Relaxed surfaces of C3W2Ti3B4 (P-6m2)

Miller indices refer to the conventional cell with roughly a = 3.0 Å, c = 14.6 Å. A slab's termination, or an adsorbate's site, needn't be the most stable one. Unless it was free, the lattice is the bulk crystal's, which may come from another functional.

A (10-13) slab (20 B, 15 C, 15 Ti and 10 W atoms), relaxed in r2SCAN with the first 21 atoms held:
60
Lattice="2.9764 0 0 1.4882 16.7904 0 0 0 25.5633" pbc="T T F"
W 1.488 10.789 10.937
C 2.976 9.203 11.082
Ti 1.488 0.147 11.224
B 2.976 1.978 11.206
C 1.488 15.276 11.329
B 1.488 5.271 11.946
Ti 2.976 7.146 11.951
W 1.488 13.294 12.237
C 2.976 11.646 12.35
Ti 1.488 3.053 12.731
B 2.976 4.919 12.731
B 2.976 1.231 12.754
W 2.976 9.602 13.225
C 1.488 8.016 13.37
B 1.488 0.791 13.494
Ti 1.488 15.751 13.512
C 2.976 14.089 13.617
B 2.976 4.084 14.234
Ti 1.488 5.959 14.239
W 2.976 12.107 14.525
C 1.488 10.459 14.638
B 1.488 7.723 7.377
Ti 2.976 9.384 7.398
W 1.488 15.345 7.812
C 2.976 13.894 7.914
B 2.976 7.261 8.03
B 2.976 3.673 8.183
Ti 1.488 5.395 8.15
C 1.488 10.449 8.633
W 2.976 11.959 8.726
B 1.488 3.176 8.802
C 2.976 16.458 8.895
Ti 2.976 1.327 9.005
B 2.976 6.438 9.598
Ti 1.488 8.303 9.667
W 2.976 14.465 10.007
C 1.488 12.788 10.115
B 1.488 2.419 10.427
B 1.488 6.092 10.413
Ti 2.976 4.23 10.459
Ti 2.976 1.86 15
B 1.488 0.039 15.076
B 1.488 3.715 15.058
W 1.488 8.47 15.468
C 2.976 6.825 15.621
Ti 2.976 14.545 15.792
B 1.488 16.374 15.819
C 1.488 12.909 15.893
B 1.488 2.844 16.644
Ti 2.976 4.756 16.635
C 2.976 9.283 16.846
W 1.488 10.948 16.786
Ti 1.488 0.655 17.311
B 2.976 2.318 17.253
B 1.488 15.621 17.498
W 2.976 7.285 17.59
C 1.488 5.948 17.71
C 2.976 11.957 17.908
B 2.976 15.128 18.036
Ti 1.488 13.349 18.124

A (10-13) slab (20 B, 15 C, 15 Ti and 10 W atoms), relaxed in r2SCAN with the first 22 atoms held:
60
Lattice="2.9764 0 0 1.4882 16.7904 0 0 0 26.572" pbc="T T F"
B 2.976 1.231 11.474
Ti 1.488 3.053 11.452
B 2.976 4.919 11.452
W 2.976 9.602 11.946
C 1.488 8.016 12.091
B 1.488 0.791 12.214
Ti 1.488 15.751 12.232
C 2.976 14.089 12.338
B 2.976 4.084 12.955
Ti 1.488 5.959 12.959
W 2.976 12.107 13.246
C 1.488 10.459 13.359
Ti 2.976 1.866 13.74
B 1.488 3.732 13.74
B 1.488 0.044 13.762
W 1.488 8.415 14.234
C 2.976 6.829 14.379
Ti 2.976 14.564 14.52
B 1.488 16.394 14.502
C 1.488 12.902 14.626
B 1.488 2.897 15.243
Ti 2.976 4.771 15.247
C 1.488 10.416 7.603
W 2.976 11.841 7.582
Ti 1.488 8.393 8.298
B 2.976 6.63 8.387
C 1.488 12.713 8.903
W 2.976 14.361 8.88
B 1.488 6.143 9.014
B 1.488 2.582 9.204
Ti 2.976 4.287 9.162
C 1.488 15.672 9.399
W 1.488 10.728 9.72
B 2.976 2.084 9.833
C 2.976 9.134 9.802
Ti 1.488 0.286 9.922
B 1.488 5.289 10.616
Ti 2.976 7.149 10.682
W 1.488 13.204 11.023
C 2.976 11.61 11.126
W 1.488 10.93 15.503
C 2.976 9.291 15.595
Ti 1.488 0.688 16.021
B 2.976 2.528 16.04
B 1.488 15.657 16.087
W 2.976 7.229 16.513
C 1.488 5.552 16.653
Ti 1.488 13.365 16.79
B 2.976 15.21 16.834
C 2.976 11.739 16.881
Ti 1.488 3.633 17.395
C 1.488 8.23 17.581
B 2.976 1.764 17.691
W 2.976 9.773 17.739
B 1.488 1.193 18.269
Ti 1.488 16.301 18.319
B 2.976 14.457 18.506
C 1.488 10.782 18.919
B 1.488 13.957 19.037
Ti 2.976 12.163 19.12

A (10-12) slab (20 B, 15 C, 15 Ti and 10 W atoms), relaxed in r2SCAN with the first 24 atoms held:
60
Lattice="2.9764 0 0 0 15.7701 0 0 0 27.5617" pbc="T T F"
B 1.488 3.557 11.459
W 1.488 14.576 11.633
C 0 12.961 11.984
Ti 0 8.451 12.242
B 0 3.23 12.254
Ti 1.488 1.421 12.538
B 1.488 6.595 12.509
C 0 15.562 12.884
W 0 11.066 13.147
B 0 6.361 13.338
C 1.488 9.518 13.52
Ti 1.488 4.514 13.608
B 0 2.715 13.895
W 0 13.733 14.069
C 1.488 12.119 14.42
B 1.488 2.387 14.69
Ti 1.488 7.608 14.678
B 0 5.752 14.945
Ti 0 0.578 14.974
C 1.488 14.719 15.32
W 1.488 10.223 15.583
B 1.488 5.518 15.774
Ti 0 3.672 16.044
C 0 8.675 15.956
Ti 0 10.042 7.407
B 1.488 8.385 7.632
B 0 8.008 8.341
W 0 12.676 8.434
C 1.488 11.165 8.64
Ti 1.488 6.184 8.736
B 0 4.49 9.032
W 0 15.294 9.325
C 1.488 13.731 9.616
B 1.488 4.099 9.725
Ti 1.488 9.262 9.812
B 0 7.413 10.017
C 1.488 0.7 10.204
Ti 0 2.328 10.167
W 1.488 11.869 10.746
B 1.488 7.186 10.876
C 0 10.341 11.095
Ti 0 5.36 11.194
B 1.488 1.874 16.366
W 1.488 12.902 16.467
C 0 11.306 16.792
B 0 1.536 17.169
Ti 0 6.748 17.23
Ti 1.488 15.483 17.401
B 1.488 4.845 17.487
C 0 13.91 17.716
C 1.488 7.906 18.017
W 0 9.431 17.962
B 0 4.43 18.185
Ti 1.488 2.801 18.493
B 0 1.037 18.942
W 0 12.094 18.865
C 1.488 10.593 18.952
B 1.488 0.624 19.539
C 1.488 13.266 19.897
Ti 0 14.648 19.896

A (10-15) slab (24 B, 18 C, 18 Ti and 12 W atoms), relaxed in r2SCAN with the first 24 atoms held:
72
Lattice="2.9764 0 0 1.4882 19.7034 0 0 0 25.3969" pbc="T T F"
B 2.976 2.173 11.343
C 2.976 17.851 11.269
C 1.488 14.083 11.419
B 1.488 6.29 11.495
C 2.976 10.316 11.569
Ti 1.488 19.492 11.553
Ti 1.488 3.95 11.744
W 2.976 15.713 11.692
W 1.488 11.892 11.796
Ti 2.976 8.113 11.935
B 1.488 1.573 11.96
B 2.976 5.766 12.178
C 1.488 16.165 13.219
B 1.488 0.487 13.292
B 2.976 4.604 13.445
C 2.976 12.397 13.369
C 1.488 8.629 13.518
Ti 2.976 17.806 13.502
W 1.488 14.027 13.642
Ti 2.976 2.264 13.694
W 2.976 10.206 13.746
Ti 1.488 6.427 13.885
B 1.488 19.591 13.91
B 1.488 4.08 14.127
C 1.488 1.488 7.516
B 2.976 5.678 7.469
Ti 2.976 2.877 7.616
B 1.488 9.874 7.629
C 1.488 17.458 7.622
C 2.976 13.838 7.699
Ti 1.488 7.339 7.812
W 2.976 18.926 7.883
B 1.488 5.006 7.955
Ti 2.976 11.642 7.955
W 1.488 15.233 7.958
B 2.976 9.243 8.113
B 1.488 3.859 9.315
C 1.488 19.463 9.37
B 2.976 8.019 9.463
C 2.976 15.721 9.512
Ti 1.488 1.413 9.613
C 1.488 11.989 9.587
Ti 2.976 5.628 9.775
W 1.488 17.375 9.781
W 2.976 13.578 9.864
B 2.976 3.243 9.955
Ti 1.488 9.815 9.986
B 1.488 7.468 10.182
C 2.976 14.48 15.204
C 1.488 10.726 15.322
B 1.488 18.51 15.29
B 1.488 2.917 15.418
Ti 1.488 16.119 15.434
C 2.976 6.959 15.45
W 2.976 12.363 15.569
Ti 1.488 0.586 15.655
W 1.488 8.56 15.665
Ti 2.976 4.725 15.844
B 2.976 17.893 15.912
B 2.976 2.369 16.098
C 1.488 12.76 17.132
C 2.976 9.118 17.223
B 2.976 16.753 17.341
C 1.488 5.42 17.449
W 1.488 10.686 17.395
Ti 2.976 14.357 17.402
W 2.976 6.866 17.459
B 2.976 1.26 17.551
Ti 1.488 18.592 17.607
Ti 1.488 3.113 17.656
B 1.488 16.095 17.722
B 1.488 0.58 17.976

A (20-25) slab (36 B, 27 C, 27 Ti and 18 W atoms), relaxed in r2SCAN with the first 39 atoms held:
108
Lattice="2.9764 0 0 1.4882 32.4743 0 0 0 26.56" pbc="T T F"
B 2.976 2.591 11.723
Ti 1.488 0.766 11.87
B 1.488 22.381 11.855
W 1.488 13.952 11.954
Ti 2.976 20.52 11.986
W 1.488 27.087 12.017
Ti 2.976 7.798 12.102
B 1.488 18.703 12.137
C 1.488 31.59 12.092
B 1.488 5.928 12.229
C 2.976 12.316 12.183
C 2.976 25.515 12.274
B 2.976 18.317 12.906
B 2.976 5.632 13.038
Ti 1.488 16.492 13.053
W 1.488 29.678 13.137
Ti 1.488 3.771 13.169
W 2.976 10.338 13.2
B 2.976 1.955 13.32
C 2.976 14.842 13.275
Ti 2.976 23.524 13.285
B 1.488 21.654 13.412
C 2.976 28.041 13.366
C 1.488 8.767 13.457
B 1.488 1.568 14.089
B 2.976 21.358 14.221
Ti 1.488 32.218 14.236
W 2.976 12.929 14.32
Ti 1.488 19.497 14.352
W 2.976 26.064 14.383
Ti 1.488 6.775 14.468
C 1.488 11.293 14.549
B 2.976 17.68 14.503
C 2.976 30.567 14.458
B 2.976 4.905 14.595
C 1.488 24.492 14.64
B 1.488 17.294 15.272
B 1.488 4.609 15.403
Ti 2.976 15.469 15.419
Ti 2.976 9.742 7.4
B 1.488 8.075 7.5
B 2.976 7.644 8.177
Ti 1.488 5.785 8.429
B 2.976 4.071 8.586
W 2.976 12.299 8.621
Ti 2.976 25.447 8.592
W 1.488 31.412 8.579
C 1.488 10.78 8.703
B 1.488 23.786 8.69
C 2.976 29.975 8.783
B 1.488 3.619 9.24
B 2.976 23.376 9.377
C 1.488 0.124 9.586
Ti 2.976 1.788 9.573
Ti 1.488 21.531 9.625
Ti 1.488 8.786 9.738
W 2.976 14.85 9.71
W 2.976 28.102 9.728
B 2.976 6.923 9.801
B 2.976 19.819 9.786
C 1.488 26.585 9.758
C 1.488 13.269 9.876
B 1.488 19.374 10.451
B 1.488 6.635 10.64
C 1.488 15.936 10.712
Ti 2.976 4.786 10.817
Ti 2.976 17.575 10.752
W 2.976 30.69 10.831
B 1.488 2.977 10.914
W 1.488 11.322 10.865
Ti 1.488 24.525 10.929
B 2.976 22.67 11.008
C 2.976 9.772 11.094
C 1.488 29.023 11.055
Ti 2.976 2.745 15.51
W 1.488 9.366 15.516
W 2.976 28.674 15.468
C 1.488 13.83 15.633
B 1.488 0.934 15.719
C 1.488 27.057 15.67
C 2.976 7.739 15.784
Ti 1.488 22.483 15.755
B 2.976 20.558 15.874
B 2.976 0.54 16.493
B 1.488 20.082 16.54
C 2.976 23.577 16.635
Ti 2.976 31.182 16.591
W 1.488 11.932 16.655
Ti 2.976 18.437 16.702
W 1.488 25.103 16.696
C 2.976 10.275 16.835
C 1.488 29.584 16.791
Ti 2.976 5.747 16.932
B 1.488 16.647 17.022
B 1.488 3.851 17.068
B 2.976 16.197 17.606
B 2.976 3.371 17.716
W 2.976 8.334 17.718
C 2.976 13.02 17.701
Ti 1.488 14.425 17.814
C 2.976 26.186 17.773
W 1.488 27.689 17.8
Ti 1.488 1.718 17.9
C 1.488 7.009 17.926
B 1.488 32.391 18.224
B 2.976 31.932 18.789
C 2.976 28.781 18.916
Ti 1.488 30.163 19.012

A (10-10) slab (16 B, 12 C, 12 Ti and 8 W atoms), relaxed in r2SCAN with the first 24 atoms held:
48
Lattice="2.9764 0 0 0 14.9037 0 0 0 25.9098" pbc="T T F"
C 0 0 10.807
C 0 2.752 10.807
B 0 5.845 10.807
B 0 9.059 10.807
C 0 12.152 10.807
B 1.488 5.795 11.666
B 1.488 9.108 11.666
W 0 1.411 12.525
Ti 0 4.178 12.525
Ti 0 7.452 12.525
Ti 0 10.725 12.525
W 0 13.493 12.525
C 1.488 0 13.385
C 1.488 2.752 13.385
B 1.488 5.845 13.385
B 1.488 9.059 13.385
C 1.488 12.152 13.385
B 0 5.795 14.244
B 0 9.108 14.244
W 1.488 1.411 15.103
Ti 1.488 4.178 15.103
Ti 1.488 7.452 15.103
Ti 1.488 10.725 15.103
W 1.488 13.493 15.103
Ti 0 7.452 7.444
B 1.488 5.965 8.213
B 1.488 8.938 8.213
B 0 5.796 9.011
B 0 9.107 9.011
Ti 1.488 4.251 9.988
Ti 1.488 7.452 10.004
Ti 1.488 10.652 9.988
W 1.488 1.405 10.095
W 1.488 13.499 10.095
C 0 0 15.901
C 0 2.766 15.94
C 0 12.137 15.94
B 0 5.895 16.084
B 0 9.009 16.084
B 1.488 5.714 16.808
B 1.488 9.189 16.808
W 0 1.416 17.617
W 0 13.487 17.617
Ti 0 4.182 17.712
Ti 0 10.722 17.712
C 1.488 0 18.161
C 1.488 2.866 18.193
C 1.488 12.037 18.193

A (10-11) slab (20 B, 15 C, 15 Ti and 10 W atoms), relaxed in r2SCAN with the first 21 atoms held:
60
Lattice="2.9764 0 0 1.4882 15.1249 0 0 0 26.9275" pbc="T T F"
Ti 2.976 3.239 11.334
B 1.488 8.243 11.328
C 2.976 14.1 11.469
C 1.488 1.687 11.938
Ti 2.976 6.464 11.892
Ti 2.976 9.69 12.45
B 1.488 4.734 12.465
W 2.976 12.417 12.921
B 1.488 7.901 13.013
B 2.976 4.539 13.303
W 1.488 0.073 13.402
C 1.488 10.949 13.54
Ti 1.488 2.799 13.874
B 2.976 7.804 13.868
C 1.488 13.661 14.009
Ti 1.488 6.025 14.432
C 2.976 1.247 14.478
B 2.976 4.295 15.005
Ti 1.488 9.25 14.99
W 1.488 11.977 15.461
B 2.976 7.462 15.552
Ti 2.976 10.493 7.435
B 1.488 5.499 7.572
B 1.488 8.891 7.918
W 2.976 13.252 8.015
B 2.976 5.431 8.105
C 1.488 11.8 8.436
W 1.488 0.834 8.476
B 2.976 8.692 8.71
Ti 1.488 3.671 8.875
C 1.488 14.481 9.021
C 2.976 2.106 9.238
Ti 1.488 6.955 9.308
B 2.976 5.186 9.871
Ti 1.488 10.109 9.94
B 2.976 8.348 10.443
W 1.488 12.826 10.424
B 1.488 4.991 10.74
W 2.976 0.496 10.889
C 2.976 11.373 11.018
B 1.488 4.072 15.851
W 1.488 14.77 15.905
C 2.976 10.507 16.051
Ti 2.976 2.366 16.418
B 1.488 7.316 16.439
C 2.976 13.242 16.481
C 1.488 0.823 16.999
Ti 2.976 5.544 16.967
B 1.488 3.841 17.6
Ti 2.976 8.792 17.639
W 2.976 11.563 17.924
B 1.488 6.958 18.209
C 1.488 10.063 18.22
B 2.976 3.655 18.446
W 2.976 14.333 18.409
C 1.488 12.863 18.717
Ti 1.488 1.87 18.983
B 2.976 6.658 18.969
C 2.976 0.529 19.257
Ti 1.488 5.131 19.475

A (1 1 -2 10) slab (40 B, 30 C, 30 Ti and 20 W atoms), relaxed in r2SCAN:
120
Lattice="5.1553 0 0 0 21.0617 0 0 0 24.6314" pbc="T T F"
C 4.407 0.928 7.463
Ti 5.084 2.924 7.452
B 0.814 5.237 7.462
B 4.329 5.235 7.454
Ti 5.147 7.423 7.519
B 4.316 9.771 7.646
B 0.777 9.773 7.68
C 4.43 17.995 7.741
Ti 5.106 11.97 7.825
C 4.31 14.142 7.766
W 5.044 20.086 7.804
W 5.144 15.991 7.884
B 1.713 4.063 8.337
B 3.437 4.084 8.369
Ti 2.64 1.705 8.459
Ti 2.564 6.317 8.472
B 1.705 8.559 8.47
B 3.43 8.609 8.537
C 1.677 20.605 8.527
Ti 2.54 10.827 8.721
W 2.591 18.731 8.745
C 1.654 12.821 8.815
W 2.563 14.765 8.782
C 1.697 16.76 8.809
B 0.877 3.026 9.519
Ti 0.018 0.855 9.586
B 4.289 3.064 9.558
Ti 0 5.243 9.631
B 4.285 7.487 9.611
B 0.854 7.529 9.665
C 4.273 19.814 9.673
C 4.295 11.813 9.776
W 0.002 13.802 9.796
C 4.307 15.824 9.78
W 0.013 17.854 9.828
Ti 0.001 9.694 9.866
B 1.731 2.003 10.645
B 3.443 1.977 10.63
Ti 2.574 4.197 10.636
Ti 2.598 20.824 10.627
B 1.715 6.401 10.668
B 3.434 6.443 10.713
C 1.755 18.78 10.718
Ti 2.568 8.644 10.79
C 1.732 10.715 10.794
W 2.584 12.708 10.779
C 1.749 14.748 10.809
W 2.586 16.777 10.813
B 0.869 0.942 11.743
Ti 0.007 19.827 11.743
B 4.297 0.979 11.778
Ti 0.008 3.154 11.776
B 0.862 5.392 11.808
B 4.295 5.356 11.768
C 4.297 9.669 11.83
W 0.013 11.667 11.786
C 4.309 13.717 11.825
W 0.013 15.753 11.844
C 4.3 17.755 11.794
Ti 0.004 7.566 11.864
C 1.722 8.595 12.837
W 2.59 10.597 12.787
C 1.731 12.633 12.806
W 2.59 14.683 12.845
C 1.72 16.681 12.801
Ti 2.581 18.784 12.768
B 3.439 20.958 12.823
Ti 2.585 2.134 12.856
B 1.72 4.31 12.853
B 3.447 4.346 12.888
Ti 2.584 6.523 12.889
B 1.717 20.994 12.863
W 0.008 9.574 13.818
C 4.326 11.602 13.823
C 4.309 15.635 13.837
Ti 5.145 17.706 13.841
C 4.333 7.57 13.914
W 0.007 13.642 13.853
B 0.856 19.907 13.919
Ti 5.151 1.091 13.995
B 0.865 3.311 14.001
B 4.309 3.285 13.987
Ti 0.021 5.526 14.005
B 4.293 19.949 13.963
W 2.591 8.496 14.804
W 2.58 12.548 14.835
Ti 2.579 16.656 14.766
C 1.729 10.526 14.851
C 1.718 14.537 14.855
Ti 2.578 0.045 15.001
Ti 2.595 4.433 15.046
C 1.696 6.536 14.958
B 3.432 18.821 14.967
B 1.707 18.863 15.021
B 1.711 2.224 15.074
B 3.455 2.263 15.113
C 4.275 9.59 15.822
W 5.141 11.585 15.849
C 4.231 13.529 15.816
W 0.013 7.619 15.886
Ti 5.118 15.523 15.911
C 4.254 5.745 16.104
B 0.852 17.741 16.094
Ti 0.063 3.584 16.173
B 4.282 17.791 16.161
Ti 5.142 20.033 16.159
B 0.859 1.205 16.262
B 4.291 1.225 16.294
W 2.566 10.359 16.747
W 2.466 6.264 16.827
Ti 2.528 14.38 16.806
C 1.853 8.355 16.89
C 1.732 12.208 16.866
B 1.738 16.579 16.985
B 3.355 16.577 16.951
Ti 2.57 18.927 17.112
B 1.751 0.054 17.177
B 3.391 0.051 17.169
Ti 2.507 2.364 17.179
C 1.829 4.361 17.168

A (20-23) slab (36 B, 27 C, 27 Ti and 18 W atoms), relaxed in r2SCAN with the first 43 atoms held:
108
Lattice="2.9764 0 0 1.4882 30.7941 0 0 0 27.2922" pbc="T T F"
Ti 2.976 5.918 11.538
B 2.976 19.604 11.538
B 1.488 22.979 11.526
C 2.976 13.563 11.746
W 2.976 27.486 11.807
B 1.488 4.147 11.966
Ti 1.488 17.823 11.964
C 1.488 25.973 12.302
Ti 2.976 9.087 12.36
C 2.976 16.227 12.437
B 2.976 22.811 12.37
W 2.976 30.218 12.516
B 2.976 3.883 12.785
B 1.488 7.258 12.773
Ti 1.488 20.992 12.786
C 1.488 28.636 12.994
W 2.976 11.766 13.055
Ti 1.488 2.103 13.211
B 2.976 19.221 13.214
C 1.488 10.252 13.55
B 2.976 7.09 13.617
Ti 1.488 24.16 13.608
C 2.976 0.506 13.685
W 2.976 14.497 13.764
Ti 1.488 5.271 14.033
B 1.488 18.957 14.033
B 2.976 22.332 14.021
C 1.488 12.916 14.241
W 1.488 26.839 14.303
B 2.976 3.5 14.461
Ti 2.976 17.176 14.459
C 2.976 25.325 14.798
Ti 1.488 8.44 14.855
C 1.488 15.58 14.932
B 1.488 22.164 14.865
W 1.488 29.571 15.011
B 1.488 3.236 15.28
B 2.976 6.611 15.268
Ti 2.976 20.345 15.281
C 2.976 27.989 15.489
W 1.488 11.118 15.55
Ti 2.976 1.455 15.706
B 1.488 18.573 15.709
Ti 2.976 10.298 7.413
B 1.488 8.663 7.767
Ti 1.488 22.223 7.866
W 2.976 13.001 8.234
B 2.976 20.592 8.213
B 2.976 8.341 8.501
C 1.488 11.504 8.56
Ti 1.488 25.392 8.739
W 2.976 15.671 8.929
B 1.488 20.266 8.942
Ti 1.488 6.553 9.032
B 2.976 23.623 8.954
C 1.488 14.126 9.341
B 2.976 4.891 9.462
Ti 2.976 18.538 9.517
W 1.488 28.153 9.451
C 1.488 16.941 9.621
C 2.976 26.676 9.591
B 1.488 23.432 9.841
Ti 1.488 9.701 9.872
W 2.976 0.01 10.164
B 1.488 4.549 10.186
B 2.976 7.876 10.218
Ti 2.976 21.656 10.299
W 1.488 12.365 10.601
C 2.976 29.266 10.576
B 1.488 19.879 10.694
Ti 2.976 2.834 10.77
C 1.488 1.201 11.04
B 1.488 7.715 11.094
C 2.976 10.872 11.069
Ti 2.976 24.755 11.102
W 1.488 15.113 11.288
C 2.976 9.618 16.01
B 1.488 6.404 16.149
W 1.488 13.865 16.216
Ti 2.976 23.501 16.219
C 2.976 30.67 16.163
Ti 2.976 4.546 16.516
B 2.976 18.305 16.554
B 1.488 21.628 16.622
C 2.976 12.306 16.663
W 2.976 26.226 16.754
Ti 1.488 16.511 16.938
C 1.488 24.712 16.921
B 1.488 2.835 17.07
Ti 2.976 7.846 17.437
C 2.976 14.969 17.383
B 2.976 21.266 17.351
W 2.976 28.95 17.461
B 2.976 2.52 17.746
C 1.488 27.457 17.672
Ti 1.488 19.667 17.777
B 1.488 5.889 17.915
W 2.976 10.542 17.975
Ti 1.488 0.804 18.242
C 1.488 9.033 18.151
B 2.976 5.732 18.412
B 2.976 17.952 18.361
C 1.488 30.216 18.381
W 2.976 13.26 18.676
C 1.488 11.774 18.873
B 1.488 17.595 18.993
Ti 2.976 15.886 19.495
C 1.488 14.509 19.609

A (20-21) slab (32 B, 24 C, 24 Ti and 16 W atoms), relaxed in r2SCAN with the first 44 atoms held:
96
Lattice="2.9764 0 0 1.4882 29.9186 0 0 0 26.7474" pbc="T T F"
C 2.976 11.81 11.199
Ti 1.488 22.05 11.222
C 2.976 14.552 11.436
B 1.488 5.404 11.507
Ti 1.488 25.312 11.504
C 2.976 17.294 11.673
W 1.488 28.069 11.743
B 1.488 8.704 11.793
B 2.976 20.375 11.94
W 2.976 0.962 11.986
Ti 2.976 3.719 12.224
B 2.976 23.577 12.217
Ti 2.976 6.98 12.506
C 2.976 26.659 12.483
C 2.976 29.4 12.72
Ti 2.976 10.241 12.788
B 1.488 20.252 12.791
C 1.488 2.224 12.957
W 2.976 12.998 13.027
B 1.488 23.553 13.077
B 1.488 5.305 13.224
W 2.976 15.81 13.27
B 1.488 8.507 13.501
Ti 2.976 18.567 13.508
C 1.488 11.588 13.767
Ti 2.976 21.828 13.79
C 1.488 14.33 14.004
B 2.976 5.181 14.075
Ti 2.976 25.089 14.072
C 1.488 17.072 14.241
W 2.976 27.847 14.311
B 2.976 8.482 14.361
B 1.488 20.153 14.508
W 1.488 0.74 14.554
Ti 1.488 3.497 14.792
B 1.488 23.355 14.785
Ti 1.488 6.758 15.074
C 1.488 26.437 15.051
C 1.488 29.178 15.288
Ti 1.488 10.019 15.356
B 2.976 20.03 15.359
C 2.976 2.002 15.525
W 1.488 12.776 15.595
B 2.976 23.331 15.645
Ti 2.976 7.439 7.427
B 1.488 5.887 8.062
B 1.488 8.845 8.326
Ti 2.976 22.213 8.741
B 2.976 5.657 8.839
B 2.976 8.943 9.134
Ti 2.976 25.497 9.06
W 2.976 28.329 9.308
B 1.488 20.667 9.359
W 1.488 1.151 9.572
B 1.488 23.793 9.576
Ti 1.488 4.042 9.687
C 1.488 26.898 9.758
Ti 1.488 7.207 9.985
B 2.976 20.456 10.137
C 2.976 2.481 10.185
Ti 1.488 10.393 10.25
C 1.488 29.613 10.23
B 2.976 23.752 10.483
B 2.976 5.54 10.626
W 1.488 13.214 10.605
W 1.488 16.011 10.847
B 2.976 8.737 10.905
Ti 1.488 18.852 10.986
W 1.488 15.584 15.801
B 2.976 5.127 15.914
Ti 1.488 18.324 16.05
B 2.976 8.223 16.186
C 2.976 11.35 16.309
Ti 1.488 21.529 16.356
C 2.976 14.11 16.497
B 1.488 4.891 16.622
Ti 1.488 24.932 16.722
C 2.976 16.852 16.768
W 1.488 27.672 16.833
B 1.488 8.34 16.923
W 2.976 0.552 17.085
B 2.976 19.922 17.18
C 2.976 26.218 17.255
Ti 2.976 3.297 17.396
B 2.976 23.084 17.5
C 2.976 29.037 17.53
C 1.488 1.954 17.779
B 1.488 19.72 17.894
Ti 2.976 9.788 17.955
B 1.488 22.999 18.02
W 2.976 12.551 18.092
W 2.976 15.368 18.322
C 1.488 11.059 18.545
C 1.488 13.917 18.749
Ti 2.976 18.106 18.665
C 1.488 16.761 19.023
